Relaxed crystal structures

Cu4TeS3 (I-42m), relaxed in r2SCAN+rVV10:
{"group": "I-42m", "cell": {"a": 5.284, "c": 10.681}, "sites": [["Cu", "8i", 0.2244, 0.2244, 0.1367], ["S", "2a", 0, 0, 0], ["S", "4d", 0, 0.5, 0.25], ["Te", "2b", 0, 0, 0.5]]}

CuS (F-43m), no spin, relaxed in r2SCAN+rVV10:
{"group": "F-43m", "cell": {"a": 5.144}, "sites": [["Cu", "4a", 0, 0, 0], ["S", "4c", 0.25, 0.25, 0.25]]}

Al4Sb3Te (I-42m), relaxed in r2SCAN:
{"group": "I-42m", "cell": {"a": 6.247, "c": 12.278}, "sites": [["Al", "8i", 0.243, 0.243, 0.1281], ["Sb", "2a", 0, 0, 0], ["Sb", "4d", 0, 0.5, 0.25], ["Te", "2b", 0, 0, 0.5]]}

Be4AsTe3 (I-42m), relaxed in r2SCAN+rVV10:
{"group": "I-42m", "cell": {"a": 5.494, "c": 11.026}, "sites": [["Be", "8i", 0.2326, 0.2326, 0.1175], ["As", "2a", 0, 0, 0], ["Te", "4d", 0, 0.5, 0.25], ["Te", "2b", 0, 0, 0.5]]}

Cu2ZnBeTe4 (I-42m), relaxed in r2SCAN+rVV10:
{"group": "I-42m", "cell": {"a": 5.737, "c": 12.022}, "sites": [["Be", "2a", 0, 0, 0], ["Zn", "2b", 0, 0, 0.5], ["Cu", "4d", 0, 0.5, 0.25], ["Te", "8i", 0.2369, 0.2369, 0.1235]]}

Cu2ZnGaTe4 (I-42m), relaxed in r2SCAN+rVV10:
{"group": "I-42m", "cell": {"a": 5.938, "c": 12.036}, "sites": [["Ga", "2a", 0, 0, 0], ["Zn", "2b", 0, 0, 0.5], ["Cu", "4d", 0, 0.5, 0.25], ["Te", "8i", 0.2503, 0.2503, 0.131]]}
